Relaxed structures from a DFT study of MoO3 adsorbed on Mo(321)

They can include metastable forms and reference structures, such as a clean host or a free molecule. Learned potentials proposed many of the starting structures, and made any amorphous part.

A slab (Mo67O3), relaxed in rev-vdW-DF2 with the first 30 atoms held:
70
Lattice="9.9571 0 0 -1.9914 11.1768 0 0 0 22.5" pbc="T T F"
Mo 0 0 6
Mo 7.966 1.863 6
Mo 5.974 3.726 6
Mo 3.983 5.588 6
Mo 1.991 7.451 6
Mo 0 9.314 6
Mo 2.987 0.532 6.841
Mo 0.996 2.395 6.841
Mo 8.961 4.258 6.841
Mo 6.97 6.121 6.841
Mo 4.978 7.983 6.841
Mo 2.987 9.846 6.841
Mo 5.974 1.065 7.683
Mo 3.983 2.927 7.683
Mo 1.991 4.79 7.683
Mo 0 6.653 7.683
Mo 7.966 8.516 7.683
Mo 5.974 10.379 7.683
Mo 8.961 1.597 8.525
Mo 6.97 3.46 8.525
Mo 4.978 5.322 8.525
Mo 2.987 7.185 8.525
Mo 0.996 9.048 8.525
Mo -0.996 10.911 8.525
Mo 3.983 0.266 9.366
Mo 1.991 2.129 9.366
Mo 0 3.992 9.366
Mo 7.966 5.854 9.366
Mo 5.974 7.717 9.366
Mo 3.983 9.58 9.366
Mo 6.979 0.796 10.183
Mo 5.003 2.664 10.217
Mo 3.011 4.524 10.207
Mo 1.005 6.381 10.21
Mo -0.984 8.252 10.214
Mo 6.989 10.11 10.223
Mo 0.039 1.309 11.085
Mo 8.006 3.163 11.086
Mo 6.034 5.031 11.068
Mo 4.019 6.886 11.058
Mo 2.026 8.767 11.057
Mo 0.026 10.627 11.07
Mo 4.99 0.011 11.872
Mo 3.042 1.869 11.885
Mo 1.029 3.703 11.928
Mo -0.967 5.565 11.912
Mo 7.002 7.434 11.92
Mo 4.977 9.297 11.883
Mo 7.951 0.512 12.739
Mo 2.014 6.11 12.741
Mo 0.049 7.958 12.745
Mo 5.991 2.377 12.77
Mo 3.995 4.254 12.774
Mo 8.024 9.837 12.861
Mo 1.048 1.072 13.524
Mo 6.986 4.801 13.508
Mo 4.945 6.65 13.484
Mo 2.93 8.551 13.464
Mo 1.027 10.426 13.48
Mo 8.949 2.987 13.621
Mo 4.018 1.582 14.236
Mo 2.033 3.472 14.216
Mo -0.039 5.387 14.227
Mo 5.754 8.938 14.248
Mo 7.988 7.243 14.26
Mo 3.939 10.934 14.368
Mo 8.91 0.14 15.026
O 7.673 9.251 14.954
O -0.147 1.83 15.167
O 5.31 10.33 15.742

A slab (Mo67O3), relaxed in rev-vdW-DF2 with the first 30 atoms held:
70
Lattice="9.9571 0 0 -1.9914 11.1768 0 0 0 22.5" pbc="T T F"
Mo 0 0 6
Mo 7.966 1.863 6
Mo 5.974 3.726 6
Mo 3.983 5.588 6
Mo 1.991 7.451 6
Mo 0 9.314 6
Mo 2.987 0.532 6.841
Mo 0.996 2.395 6.841
Mo 8.961 4.258 6.841
Mo 6.97 6.121 6.841
Mo 4.978 7.983 6.841
Mo 2.987 9.846 6.841
Mo 5.974 1.065 7.683
Mo 3.983 2.927 7.683
Mo 1.991 4.79 7.683
Mo 0 6.653 7.683
Mo 7.966 8.516 7.683
Mo 5.974 10.379 7.683
Mo 8.961 1.597 8.525
Mo 6.97 3.46 8.525
Mo 4.978 5.322 8.525
Mo 2.987 7.185 8.525
Mo 0.996 9.048 8.525
Mo -0.996 10.911 8.525
Mo 3.983 0.266 9.366
Mo 1.991 2.129 9.366
Mo 0 3.992 9.366
Mo 7.966 5.854 9.366
Mo 5.974 7.717 9.366
Mo 3.983 9.58 9.366
Mo 6.976 0.788 10.181
Mo 5.001 2.665 10.215
Mo 3.007 4.523 10.202
Mo 1.008 6.392 10.206
Mo -0.982 8.25 10.222
Mo 6.987 10.105 10.227
Mo 0.045 1.313 11.076
Mo 8.001 3.163 11.073
Mo 6.018 5.028 11.05
Mo 4.016 6.89 11.062
Mo 2.02 8.784 11.087
Mo 0.036 10.625 11.092
Mo 5.014 -0.001 11.872
Mo 3.046 1.844 11.889
Mo 1.03 3.732 11.9
Mo -0.968 5.549 11.903
Mo 7.001 7.418 11.902
Mo 5.004 9.29 11.919
Mo 7.971 0.53 12.721
Mo 2.017 6.116 12.74
Mo 5.991 2.37 12.762
Mo 3.997 4.259 12.781
Mo 0.026 7.905 12.758
Mo 7.971 9.774 12.876
Mo 1.079 1.187 13.495
Mo 6.941 4.795 13.485
Mo 4.934 6.644 13.493
Mo 2.932 8.578 13.48
Mo 8.939 2.962 13.62
Mo 0.922 10.371 13.6
Mo 4.035 1.557 14.214
Mo 2.009 3.517 14.21
Mo -0.039 5.338 14.225
Mo 7.899 7.112 14.258
Mo 5.928 8.896 14.291
Mo 3.893 10.89 14.343
O -0.97 10.614 14.585
Mo 8.934 0.176 14.979
O -0.013 1.898 15.139
O 5.364 10.437 15.679

A slab (Mo67O3), relaxed in rev-vdW-DF2 with the first 30 atoms held:
70
Lattice="9.9571 0 0 -1.9914 11.1768 0 0 0 22.5" pbc="T T F"
Mo 0 0 6
Mo 7.966 1.863 6
Mo 5.974 3.726 6
Mo 3.983 5.588 6
Mo 1.991 7.451 6
Mo 0 9.314 6
Mo 2.987 0.532 6.841
Mo 0.996 2.395 6.841
Mo 8.961 4.258 6.841
Mo 6.97 6.121 6.841
Mo 4.978 7.983 6.841
Mo 2.987 9.846 6.841
Mo 5.974 1.065 7.683
Mo 3.983 2.927 7.683
Mo 1.991 4.79 7.683
Mo 0 6.653 7.683
Mo 7.966 8.516 7.683
Mo 5.974 10.379 7.683
Mo 8.961 1.597 8.525
Mo 6.97 3.46 8.525
Mo 4.978 5.322 8.525
Mo 2.987 7.185 8.525
Mo 0.996 9.048 8.525
Mo -0.996 10.911 8.525
Mo 3.983 0.266 9.366
Mo 1.991 2.129 9.366
Mo 0 3.992 9.366
Mo 7.966 5.854 9.366
Mo 5.974 7.717 9.366
Mo 3.983 9.58 9.366
Mo 6.983 0.798 10.212
Mo 4.998 2.648 10.197
Mo 2.992 4.524 10.197
Mo 1.011 6.386 10.224
Mo -0.966 8.252 10.223
Mo 6.992 10.116 10.202
Mo 0.031 1.296 11.062
Mo 7.992 3.182 11.071
Mo 6.021 5.044 11.073
Mo 4.027 6.895 11.06
Mo 2.034 8.739 11.098
Mo 0.052 10.613 11.068
Mo 5.005 -0.001 11.897
Mo 2.99 1.83 11.919
Mo 0.983 3.724 11.875
Mo -0.968 5.594 11.877
Mo 7.024 7.449 11.886
Mo 5.016 9.291 11.918
Mo 7.971 0.524 12.743
Mo 3.993 4.204 12.689
Mo 5.977 2.377 12.766
Mo 2.009 6.066 12.816
Mo 0.02 7.952 12.775
Mo 7.982 9.83 12.768
Mo 0.938 1.012 13.467
Mo 8.927 2.993 13.466
Mo 6.951 4.816 13.534
Mo 4.988 6.658 13.527
Mo 0.995 10.393 13.506
Mo 2.969 8.63 13.562
Mo 7.925 7.157 14.211
Mo 6.007 9.078 14.233
Mo 3.973 10.909 14.233
Mo 3.986 1.641 14.315
Mo 1.794 3.315 14.32
Mo -0.018 5.332 14.391
O 3.205 6.906 14.631
Mo 3.51 4.94 15.059
O 3.433 2.995 15.665
O 1.415 4.896 15.653

A slab (Mo67O3), relaxed in rev-vdW-DF2 with the first 30 atoms held:
70
Lattice="9.9571 0 0 -1.9914 11.1768 0 0 0 22.5" pbc="T T F"
Mo 0 0 6
Mo 7.966 1.863 6
Mo 5.974 3.726 6
Mo 3.983 5.588 6
Mo 1.991 7.451 6
Mo 0 9.314 6
Mo 2.987 0.532 6.841
Mo 0.996 2.395 6.841
Mo 8.961 4.258 6.841
Mo 6.97 6.121 6.841
Mo 4.978 7.983 6.841
Mo 2.987 9.846 6.841
Mo 5.974 1.065 7.683
Mo 3.983 2.927 7.683
Mo 1.991 4.79 7.683
Mo 0 6.653 7.683
Mo 7.966 8.516 7.683
Mo 5.974 10.379 7.683
Mo 8.961 1.597 8.525
Mo 6.97 3.46 8.525
Mo 4.978 5.322 8.525
Mo 2.987 7.185 8.525
Mo 0.996 9.048 8.525
Mo -0.996 10.911 8.525
Mo 3.983 0.266 9.366
Mo 1.991 2.129 9.366
Mo 0 3.992 9.366
Mo 7.966 5.854 9.366
Mo 5.974 7.717 9.366
Mo 3.983 9.58 9.366
Mo 6.98 0.788 10.178
Mo 4.993 2.662 10.214
Mo 3.006 4.518 10.214
Mo 1.012 6.377 10.215
Mo -0.971 8.246 10.218
Mo 6.989 10.112 10.219
Mo 0.046 1.329 11.075
Mo 8.003 3.169 11.051
Mo 6.016 5.033 11.069
Mo 4.024 6.896 11.069
Mo 2.031 8.759 11.067
Mo 0.033 10.646 11.083
Mo 3.045 1.848 11.899
Mo 1.038 3.668 11.93
Mo -0.956 5.558 11.911
Mo 7.012 7.426 11.897
Mo 5.008 9.3 11.913
Mo 3.016 11.168 11.861
Mo 7.984 0.549 12.727
Mo 5.99 2.36 12.73
Mo 3.996 4.255 12.783
Mo 2.006 6.096 12.758
Mo 0.018 7.981 12.77
Mo 7.991 9.829 12.77
Mo 6.921 4.839 13.475
Mo 4.949 6.677 13.491
Mo 2.981 8.543 13.473
Mo 1.047 10.395 13.476
Mo 8.868 2.984 13.626
Mo 1.03 1.027 13.671
Mo 4.052 1.554 14.224
Mo 2.029 3.449 14.218
Mo -0.001 5.335 14.215
Mo 7.927 7.188 14.237
Mo 6.013 9.014 14.261
Mo 3.978 10.899 14.324
Mo 8.776 0.645 15.267
O 8.373 2.406 15.519
O 0.656 0.621 15.579
O 5.454 10.446 15.717

A slab (Mo67O3), relaxed in rev-vdW-DF2 with the first 30 atoms held:
70
Lattice="9.9571 0 0 -1.9914 11.1768 0 0 0 22.5" pbc="T T F"
Mo 0 0 6
Mo 7.966 1.863 6
Mo 5.974 3.726 6
Mo 3.983 5.588 6
Mo 1.991 7.451 6
Mo 0 9.314 6
Mo 2.987 0.532 6.841
Mo 0.996 2.395 6.841
Mo 8.961 4.258 6.841
Mo 6.97 6.121 6.841
Mo 4.978 7.983 6.841
Mo 2.987 9.846 6.841
Mo 5.974 1.065 7.683
Mo 3.983 2.927 7.683
Mo 1.991 4.79 7.683
Mo 0 6.653 7.683
Mo 7.966 8.516 7.683
Mo 5.974 10.379 7.683
Mo 8.961 1.597 8.525
Mo 6.97 3.46 8.525
Mo 4.978 5.322 8.525
Mo 2.987 7.185 8.525
Mo 0.996 9.048 8.525
Mo -0.996 10.911 8.525
Mo 3.983 0.266 9.366
Mo 1.991 2.129 9.366
Mo 0 3.992 9.366
Mo 7.966 5.854 9.366
Mo 5.974 7.717 9.366
Mo 3.983 9.58 9.366
Mo 6.984 0.792 10.222
Mo 4.984 2.652 10.173
Mo 3.008 4.529 10.21
Mo 1.012 6.386 10.201
Mo -0.979 8.257 10.209
Mo 6.986 10.106 10.22
Mo 0.036 1.306 11.087
Mo 8.005 3.195 11.065
Mo 6.015 5.011 11.073
Mo 4.021 6.894 11.061
Mo 2.028 8.758 11.071
Mo 0.03 10.644 11.089
Mo 3.014 1.862 11.865
Mo 1.06 3.703 11.886
Mo -0.948 5.606 11.883
Mo 6.999 7.388 11.915
Mo 5.02 9.285 11.904
Mo 3.013 11.154 11.917
Mo 5.992 2.373 12.703
Mo 4.008 4.219 12.744
Mo 8.011 0.459 12.827
Mo 2.017 6.109 12.76
Mo 0.025 7.979 12.752
Mo 7.984 9.766 12.767
Mo 9.053 3.1 13.477
Mo 4.937 6.681 13.477
Mo 2.946 8.52 13.495
Mo 0.944 10.452 13.483
Mo 0.934 1.049 13.593
Mo 6.908 4.78 13.771
Mo 2.035 3.413 14.217
Mo 0.029 5.351 14.221
Mo 7.96 7.12 14.225
Mo 3.938 1.594 14.344
Mo 5.912 8.987 14.255
Mo 3.963 10.799 14.287
O 8.905 1.353 14.595
Mo 7.022 2.137 15.007
O 6.551 3.897 15.502
O 5.372 1.127 15.67
